Relaxed structures: amorphous Ge49Sb7Te31S13

A learned potential made each cell by melting and quenching, and DFT then relaxed it at 0 K.

A cell of the glass, with its volume free (Ge49S13Sb6Te31), relaxed in r2SCAN+rVV10:
99
Lattice="14.1158 0 0 0 14.1158 0 0 0 14.1158" pbc="T T T"
Te 12.515 4.735 0.044
Te 9.248 2.237 0.09
Ge 5.391 0.707 0.386
Te 8.783 6.167 0.796
Ge 9.41 11.554 0.777
Te 6.322 9.586 1.125
Ge 11.844 2.471 1.179
Sb 6.386 3.053 1.335
Ge 11.049 7.593 1.291
Ge 3.352 11.195 1.816
Te 0.894 12.128 1.918
Te 3.645 3.94 1.994
Sb 3.492 6.989 2.055
Te 0.672 7.076 2.21
S 10.513 13.186 2.238
Ge 4.647 13.354 2.239
Ge 13.195 10.082 2.317
Te 9.552 9.459 2.651
Ge 9.054 0.714 3.338
Te 6.958 12.887 3.317
Te 3.038 0.916 3.439
Ge 11.338 11.452 3.54
Ge 11.282 2.345 3.658
Te 10.284 4.825 3.697
Te 0.307 3.181 3.931
Te 3.765 9.629 3.893
Te 6.383 6.275 4.206
Ge 0.428 5.724 4.442
Ge 1.387 13.11 4.414
Ge 4.575 4.289 4.632
S 7.1 2.636 4.821
Te 12.932 13.8 5.107
Ge 8.154 4.662 5.292
Te 14.083 9.656 5.424
Ge 6.027 11.311 5.519
Ge 9.854 11.643 5.603
Ge 2.263 11.072 5.67
Te 2.682 6.201 5.753
Te 9.495 0.056 5.898
S 8.1 10.323 5.988
Ge 12.949 6.093 6.391
Ge 0.527 2.318 6.553
Te 10.806 7.562 6.649
Ge 13.011 11.694 6.68
Ge 6.418 1.882 6.847
Te 3.306 0.208 6.989
Ge 5.937 13.536 6.954
Te 12.206 3.592 7.12
Ge 2.119 4.208 7.474
S 11.012 11.299 7.548
Ge 4.485 3.312 7.746
Te 5.331 9.614 7.75
Ge 8.64 5.184 7.802
Te 5.884 5.672 8.06
Ge 2.964 10.706 8.174
Ge 14.094 7.053 8.385
S 0.303 12.031 8.36
Te 8.492 2.458 8.458
Ge 11.777 7.568 9.146
Ge 1.64 8.776 9.054
Ge 7.223 11.107 9.152
S 6.197 13.27 9.215
Ge 11.274 0.511 9.504
Ge 3.262 0.195 9.63
Te 0.874 1.366 9.842
Ge 12.684 4.233 9.778
Sb 1.424 5.362 9.874
S 3.096 7.317 9.975
Ge 13.487 13.317 10.039
Ge 4.469 2.329 10.055
S 8.146 7.661 10.074
S 10.987 5.743 10.229
Ge 3.236 11.928 10.413
Ge 6.911 2.131 10.567
Ge 6.433 6.293 10.574
Sb 11.307 9.799 10.581
Ge 14.106 9.61 10.768
S 11.646 2.438 10.954
Te 9.8 13.078 11.131
S 6.226 10.26 11.193
S 7.347 4.217 11.554
Ge 8.405 9.329 11.683
Te 0.921 11.924 11.843
Ge 8.311 0.782 12.173
Sb 3.299 3.467 12.201
Ge 13.743 2.773 12.321
Ge 4.936 11.896 12.311
Te 14.005 7.809 12.681
Ge 10.044 4.61 12.879
Ge 5.486 6.691 12.858
Ge 11.505 8.638 13.055
Te 3.111 0.854 13.237
Ge 5.666 4.261 13.191
Sb 3.056 7.557 13.333
S 6.974 13.565 13.421
Ge 7.45 7.97 13.548
Ge 4.108 10.041 13.83
Te 13.261 0.746 14.03
Te 12.025 11.092 13.994

A cell of the glass, with its volume free (Ge49S13Sb8Te31), relaxed in r2SCAN+rVV10:
101
Lattice="14.1553 0 0 0 14.1553 0 0 0 14.1553" pbc="T T T"
Ge 2.812 4.777 0.039
Ge 7.513 11.179 0.116
Ge 11.485 10.951 0.177
Ge 1.387 10.058 0.628
S 2.767 12.795 0.55
Sb 8.842 0.307 0.739
Ge 13.785 11.844 0.67
Ge 2.027 2.419 0.822
Ge 9.151 4.94 0.814
S 6.878 4.349 0.963
Te 4.24 6.883 1.033
Te 0.155 7.704 1.276
Te 10.088 9.06 1.359
Ge 4.913 13.036 1.493
Te 5.587 10.202 1.856
Te 4.373 1.963 1.966
Sb 12.029 5.602 2.173
Te 12.696 1.739 2.965
Ge 2.203 10.182 3.017
Ge 1.238 1.923 3.195
Sb 13.861 12.809 3.207
Te 9.98 3.93 3.43
Te 11.11 12.026 3.473
Ge 9.921 0.262 3.592
Ge 4.756 6.046 3.577
S -0.001 10.29 3.632
Te 1.655 4.595 3.678
Te 7.18 7.139 3.9
Te 7.301 13.502 4.042
Sb 7.188 10.597 4.167
Te 3.222 12.369 4.163
Ge 13.54 5.962 4.327
Te 3.477 8.328 4.529
Ge 8.067 4.927 4.978
Te 6.612 2.762 5.066
Te 10.469 7.866 5.315
Ge 12.647 2.143 5.57
Sb 0.279 8.179 5.663
Ge 4.934 10.962 5.654
Ge 2.647 3.959 6.14
Ge 12.861 4.556 6.167
S 0.027 12.7 6.245
Te 2.873 1.344 6.263
Te 10.483 0.953 6.366
Ge 11.785 12.041 6.44
Ge 4.84 5.207 6.51
Ge 0.313 0.72 6.579
Ge 12.217 9.388 6.627
S 8.887 11.382 6.697
Ge 7.801 13.508 6.774
S 5.45 12.912 7.04
Ge 11.157 6.069 7.14
Ge 8.923 5.116 7.306
Ge 0.744 4.663 7.497
Ge 6.824 2.039 7.714
Ge 4.255 9.644 7.664
Ge 3.708 7.209 7.801
Ge 1.23 7.021 7.89
Te 7.571 7.135 8.335
S 8.587 3.316 8.558
Ge 11.796 7.947 8.634
Te 2.294 11.102 8.734
Te 4.865 3.776 8.813
S 6.15 10.058 8.868
Ge 9.302 11.122 8.93
Ge 11.393 0.604 9.156
Te 14.152 0.784 9.232
Te 11.825 12.093 9.276
Ge 5.606 12.24 9.269
Ge 0.001 3.424 9.436
S 11.931 3.828 9.704
Ge 13.983 7.654 9.78
Te 7.941 13.204 9.979
Sb 9.593 8.544 10.13
Ge 6.591 5.373 10.271
Te 4.174 6.795 10.508
Sb 0.525 9.981 10.943
Ge 3.678 12.272 10.963
Te 3.541 0.827 11.208
S 1.095 4.042 11.265
Sb 4.672 9.462 11.498
Ge 14.052 5.975 11.591
Ge 11.288 1.053 11.76
S 9.365 2.344 11.797
Ge 11.922 4.757 11.783
Te 9.661 5.982 12.066
Te 11.92 9.486 12.138
Ge 7.052 0.514 12.661
S 4.458 3.99 12.727
Ge 2.303 8.957 12.748
Te 14.049 13.381 12.691
Te 7.148 8.896 12.774
Te 10.121 12.811 12.932
S 5.896 12.654 13.286
Ge 2.152 0.401 13.407
Ge 6.074 5.86 13.376
Ge 1.394 6.708 13.355
Te 12.431 2.932 13.672
Ge 5.829 2.525 13.992
Ge 9.763 2.68 14.008
Ge 11.466 7.363 14.008

A cell of the glass, with its volume free (Ge49S13Sb6Te31), relaxed in r2SCAN+rVV10:
99
Lattice="14.1631 0 0 0 14.1631 0 0 0 14.1631" pbc="T T T"
Ge 10.732 3.328 0.045
Ge 1.712 1.719 0.172
Ge 12.713 6.953 0.195
Sb 5.688 9.193 0.193
S 0.734 9.953 0.27
Ge 8.093 8.235 0.926
S 3.727 2.086 1.121
Ge 0.605 7.828 1.108
Te 0.592 13.568 1.215
Te 7.235 1.569 1.324
Ge 4.968 0.053 1.534
Te 0.332 3.726 1.561
Ge 4.26 7.327 1.565
Ge 5.534 5.217 1.694
Ge 12.489 1.308 1.975
Ge 11.671 11.132 2.037
Te 7.551 11.798 1.987
Te 8.046 5.873 2.053
Ge 9.488 9.842 2.281
Te 11.321 7.267 2.366
Te 3.665 10.81 2.519
Te 10.446 3.185 2.652
Ge 11.087 13.4 2.831
Ge 8.655 14.058 2.89
Ge 0.954 8.361 3.547
Sb 13.982 10.836 3.516
Ge 12.256 5.11 3.69
Ge 4.851 4.053 3.833
Ge 3.47 8.355 3.791
Ge 5.899 10.93 3.917
Sb 4.719 1.313 4.536
S 2.92 5.16 4.529
S 6.699 8.901 4.503
Te 1.736 0.385 4.735
Ge 8.902 9.477 4.666
S 0.084 6.844 5.016
S 6.494 4.84 5.172
Sb 2.573 11.93 5.208
Ge 10.815 12.609 5.174
Te 7.723 1.25 5.274
Te 12.549 2.036 5.613
Te 10.19 5.46 5.562
Ge 12.665 11.075 5.787
S 8.916 11.454 5.765
Te 5.319 12.261 6.051
Ge 10.418 0.558 6.415
Ge 9.917 7.963 6.413
Ge 3.46 5.778 6.63
S 11.921 9.129 6.898
Ge 12.229 4.434 7.047
Ge 4.275 2.157 7.07
Ge 5.432 4.371 7.08
Ge 13.657 7.371 7.2
Te 3.907 8.293 7.417
Ge 13.708 12.557 7.502
Ge 13.975 1.03 7.701
Ge 7.372 1.033 7.928
Ge 1.947 2.514 8.078
Ge 1.415 9.094 8.119
Te 1.975 11.788 8.19
Te 1.629 5.222 8.451
S 7.154 9.19 8.463
S 5.247 0.785 8.581
Ge 10.807 13.787 8.666
Ge 10.73 3.507 8.809
Ge 8.966 7.828 8.817
Te 7.042 5.215 8.962
Ge 8.363 2.928 9.208
Te 8.332 13.144 9.237
Ge 10.498 9.772 9.717
Te 12.371 11.847 9.676
Te 12.178 1.553 9.924
Ge 3.671 6.763 9.921
Te 4.664 11.251 10.186
Te 11.259 5.586 10.286
Te 1.928 1.117 10.395
Ge 6.583 9.617 10.567
Te 1.633 8.422 10.734
S 12.255 8.695 10.802
Ge 8.842 6.241 11.265
Te 14.107 4.525 11.533
Te 8.271 1.886 11.583
Te 4.393 4.02 11.767
S 1.612 12.071 11.759
Te 8.793 10.488 11.863
Te 5.793 7.543 11.981
Ge 1.997 3.052 12.184
Ge 3.132 10.217 12.263
Ge 2.815 13.893 12.688
Sb 13.621 12.979 12.827
Ge 9.352 8.098 12.947
Ge 11.714 8.702 12.963
Sb 8.347 4.257 13.131
Te 5.207 13.141 13.17
Ge 12.88 4.573 13.855
S 11.527 1.222 13.96
Te 2.48 6.612 13.966
Ge 12.773 10.679 14.019
Ge 5.645 3.454 14.068

A cell of the glass, with its volume free (Ge49S13Sb8Te31), relaxed in r2SCAN+rVV10:
101
Lattice="14.1609 0 0 0 14.1609 0 0 0 14.1609" pbc="T T T"
Te 12.943 11.684 0.068
Ge 13.655 1.384 0.272
Te 5.207 12.693 0.317
Ge 8.817 2.567 0.369
Te 6.32 8.511 0.562
Ge 1.198 12.363 1.041
Te 2.972 1.664 1.08
Te 10.475 4.513 1.229
Ge 9.935 9.914 1.187
Te 2.653 6.186 1.322
Ge 1.793 9.972 1.519
Te 6.369 4.553 1.601
Ge 5.288 0.552 1.941
Ge 5.042 6.829 2.223
Ge 8.533 5.882 2.33
Ge 8.322 8.381 2.348
Ge 10.827 13.839 2.427
Ge 7.533 1.739 2.556
S 0.207 8.855 2.665
Sb 11.862 11.249 2.681
Ge 13.825 1.31 2.865
Te 4.031 9.845 2.863
S 8.577 13.734 2.987
S 13.884 5.186 3.07
Te 0.489 13.033 3.539
S 11.669 1.351 3.688
Ge 1.292 7.02 3.714
Ge 11.569 5.156 3.925
Te 11.307 8.034 4.096
Te 4.295 13.666 4.13
Ge 0.498 3.344 4.293
Te 3.031 3.821 4.298
Ge 6.386 11.276 4.383
S 8.871 5.389 4.527
Ge 7.239 8.836 4.557
Ge 5.51 6.95 4.711
Ge 6.967 2.48 4.926
Sb 2.628 10.202 5.269
Ge 8.359 12.882 5.27
Ge 6.857 4.924 5.447
S 10.542 12.132 5.452
Ge 4.928 1.39 5.767
Ge 9.313 8.44 5.788
Ge 8.279 0.964 6.471
Te 11.633 3.561 6.528
Sb 3.69 7.792 6.626
Ge 2.841 2.325 6.664
Sb 13.567 7.463 6.729
Te 5.005 10.897 6.663
Te 13.083 0.076 6.933
Ge 0.078 2.487 6.902
Ge 9.996 10.52 6.961
Te 1.645 5.924 7.513
Ge 9.416 6.916 7.673
Ge 7.344 5.607 7.781
Ge 11.661 5.849 7.781
Te 6.126 0.221 7.911
S 8.261 11.58 8.024
Te 0.962 10.783 8.205
Te 2.652 14.107 8.289
Sb 9.951 1.715 8.504
Te 3.903 3.824 8.635
Ge 11.515 9.914 8.821
Ge 5.383 6.925 8.896
Ge 8.11 3.652 9.025
Ge 0.235 13.335 9.047
S 0.168 3.062 9.204
Ge 13.634 8.713 9.17
S 6.665 8.793 9.417
Ge 5.992 2.412 9.5
Ge 10.158 8.058 9.741
Ge 8.989 12.13 10.12
S 2.898 8.276 10.191
Ge 2.105 2.02 10.35
Ge 2.493 10.473 10.304
Te 11.561 12.026 10.322
Ge 12.625 1.744 10.399
Sb 11.708 5.996 10.472
Te 4.527 12.05 10.462
Te 8.538 0.423 10.829
Te 9.195 4.564 11.227
Ge 5.83 9.924 11.203
Te 5.444 5.963 11.607
Ge 8.946 8.309 11.841
Te 0.145 0.209 11.896
Te 5.39 1.635 11.946
Ge 8.104 10.59 11.868
Te 1.676 4.42 11.993
S 12.123 3.282 12.067
Ge 4.15 8.258 12.102
Ge 13.533 9.587 12.132
S 1.483 10.856 12.221
Ge 7.744 6.438 13.052
S 0.268 7.655 13.117
Sb 4.028 3.725 13.409
Ge 2.836 13.628 13.523
Te 10.945 8.218 13.608
Sb 13.666 4.021 13.808
Ge 2.251 8.337 13.849
Te 8.648 11.796 14.05
Te 10.968 0.769 14.152

A cell of the glass, with its volume free (Ge49S13Sb6Te31), relaxed in r2SCAN+rVV10:
99
Lattice="14.1103 0 0 0 14.1103 0 0 0 14.1103" pbc="T T T"
Ge 13.528 11.905 0.309
Te 10.921 12.192 0.348
Te 7.378 12.733 0.275
Te 5.097 6.182 0.742
Te 3.365 2.418 0.782
Te 12.687 7.826 0.798
Ge 6.89 4.257 0.883
Ge 9.118 5.268 0.952
Ge 8.75 0.884 1.062
Te 2.493 8.77 1.134
Ge 12.215 2.896 1.312
Ge 0.282 13.924 1.403
Sb 9.795 9.511 1.483
Ge 0.212 9.837 1.467
S 5.853 9.469 1.686
Ge 4.011 10.843 2.029
Ge 7.541 10.871 2.076
Te 14.07 4.429 2.531
Ge 10.388 13.686 2.488
Ge 12.529 0.826 2.597
Te 10.024 3.423 2.577
Te 8.345 7.182 2.567
S 6.323 3.47 2.929
S 1.761 13.08 2.904
Te 5.042 13.937 2.892
Ge 7.197 1.363 2.985
Ge 12.628 6.569 3.167
Ge 13.449 9.992 3.835
Ge 10.982 10.021 3.906
Ge 7.697 11.309 4.537
Ge 10.082 12.207 4.496
Sb 10.34 5.958 4.615
Te 3.304 2.318 4.706
Ge 13.502 1.45 4.752
Te 0.26 7.695 4.792
Te 4.001 6.396 4.884
Te 3.781 10.468 4.861
Ge 5.507 12.386 4.933
Ge 1.081 13.749 4.951
S 7.815 1.067 5.134
Ge 0.385 3.757 5.2
Ge 10.126 8.437 5.598
Ge 9.401 2.624 5.787
Ge 7.738 9.16 5.867
Te 14.054 11.54 5.94
Ge 6.35 6.967 5.986
S 12.084 0.935 6.42
Ge 3.744 4.259 6.379
Ge 7.685 4.767 6.382
Ge 11.639 12.83 6.39
Ge 2.957 0.368 6.458
Te 12.141 4.757 6.595
Sb 5.397 13.573 7.266
Te 11.73 8.979 7.628
Te 5.798 3.461 7.751
Ge 13.473 6.835 7.787
S 5.47 7.295 8.034
Te 1.627 4.013 8.114
S 8.829 5.96 8.162
Te 8.819 1.853 8.34
Sb 8.553 12.915 8.277
Sb 7.717 9.991 8.41
Ge 5.187 11.071 8.451
Ge 2.3 1.469 8.604
Ge 3.202 9.498 8.616
Te 11.253 12.525 8.976
Ge 11.257 2.369 9.407
Ge 3.196 5.95 9.391
Ge 7.288 7.413 9.425
S 2.126 11.478 9.369
S 0.56 0.77 9.741
Ge 10.17 4.709 9.702
Ge 10.246 8.375 9.965
Te 4.399 0.899 10.265
Te 12.249 6.315 10.329
Ge 5.247 12.429 10.603
Te 4.552 4.381 11.025
Te 7.822 12.962 11.045
Ge 1.88 6.942 11.236
Te 0.046 8.761 11.227
Te 4.016 8.629 11.297
S 10.788 9.987 11.491
Ge 1.865 10.758 11.521
Ge 2.032 13.973 11.47
Ge 7.964 2.722 11.56
S 8.816 5.027 11.603
Ge 0.179 3.599 11.896
Te 13.783 12.37 11.876
Te 10.55 1.627 11.978
Ge 6.376 7.244 11.976
S 7.407 9.305 12.374
Ge 9.502 8.575 12.868
Te 3.985 12.121 12.913
Ge 11.988 3.628 13.047
Ge 10.572 5.818 13.063
Sb 1.192 1.48 13.488
Ge 3.576 4.583 13.454
Te 1.177 5.638 13.497
S 6.724 2.555 13.555

A cell of the glass, with its volume free (Ge49S13Sb8Te31), relaxed in r2SCAN+rVV10:
101
Lattice="14.1963 0 0 0 14.1963 0 0 0 14.1963" pbc="T T T"
Ge 8.816 0.742 0.523
Te 5.625 4.427 0.531
Ge 3.776 6.271 0.749
Te 10.431 12.708 0.839
Sb 12.102 7.659 1.02
Ge 6.333 8.7 1.369
Ge 0.244 8.983 1.531
Ge 10.162 4.463 1.654
Sb 2.923 11.781 1.83
Ge 0.19 4.975 1.883
Sb 14.164 11.704 1.884
S 8.714 6.306 2.005
Ge 13.646 0.467 2.123
Te 1.15 2.553 2.183
Te 6.779 11.171 2.343
Te 5.036 1.567 2.368
Ge 2.319 6.017 2.737
Ge 9.429 11.164 2.697
Ge 7.581 1.013 2.761
Ge 6.721 5.209 3.009
Ge 10.836 9.107 3.043
Te 12.247 5.642 3.305
S 5.57 7.66 3.256
Ge 1.507 8.164 3.545
Ge 3.944 13.697 3.524
Te 8.763 3.208 3.617
S 12.033 1.085 3.652
Te 3.104 10.162 4.335
Te 3.282 4.497 4.578
Ge 13.856 11.775 4.602
Ge 9.633 12.555 4.736
Ge 12.586 9.679 4.767
Te 9.395 7.83 4.924
Ge 11.984 13.427 4.93
Te 2.041 0.408 5.036
Ge 6.577 8.703 5.129
Ge 7.787 14.179 5.058
Te 5.64 12.619 5.388
Ge 14.188 7.873 5.484
Ge 3.686 6.799 5.859
Ge 1.691 11.771 6.148
S 6.096 6.621 6.239
Ge 10.926 9.396 6.51
Te 14.094 3.27 6.74
Te 9.7 3.067 6.907
Ge 13.87 5.891 7.079
Te 9.206 11.312 7.068
Ge 3.823 13.911 7.124
S 12.288 14.008 7.107
Te 4.912 2.262 7.261
S 11.597 5.861 7.331
Ge 8.516 0.822 7.373
Te 0.894 9.398 7.5
Ge 10.399 13.521 8.224
Te 3.324 5.764 8.388
Ge 11.223 7.807 8.371
Te 4.866 9.888 8.425
Ge 5.753 7.168 8.496
Ge 2.725 2.762 8.887
Ge 6.622 1.1 8.972
Te 8.723 7.618 9.013
Te 1.603 14.172 9.088
Ge 13.139 3.069 9.185
S 5.682 13.291 9.226
Ge 10.651 3.482 9.294
Ge 0.534 6.633 9.377
S 12.568 11.183 9.362
Ge 2.691 8.442 9.454
Te 6.668 4.627 9.956
Ge 9.132 5.292 10.16
S 12.553 7.645 10.25
S 0.159 4.597 10.365
Ge 11.125 12.599 10.515
Ge 14.143 1.331 10.726
Te 8.781 11.267 10.78
Ge 13.315 9.745 10.905
Ge 6.211 9.846 10.88
Te 9.847 1.632 11.009
Sb 3.782 13.653 11.044
Ge 6.743 2.288 11.192
Te 3.997 2.309 11.426
Sb 1.635 10.343 11.497
Te 5.193 7.569 11.911
Ge 9.906 8.879 11.902
Ge 12.944 13.703 11.89
S 5.294 11.255 12.509
Te 9.911 5.505 12.618
Te 2.033 6.209 12.827
Ge 8.536 3.009 13.004
Te 12.014 10.116 13.115
Sb 0.827 2.471 13.189
Ge 0.277 12.14 13.197
Sb 13.65 5.224 13.52
Sb 7.558 11.796 13.526
S 6.999 14.185 13.493
Ge 1.813 8.775 13.703
Te 2.247 13.916 13.734
Te 12.47 1.312 13.923
S 8.835 9.028 13.932
Ge 7.668 6.967 14.054
Ge 4.282 8.643 14.143
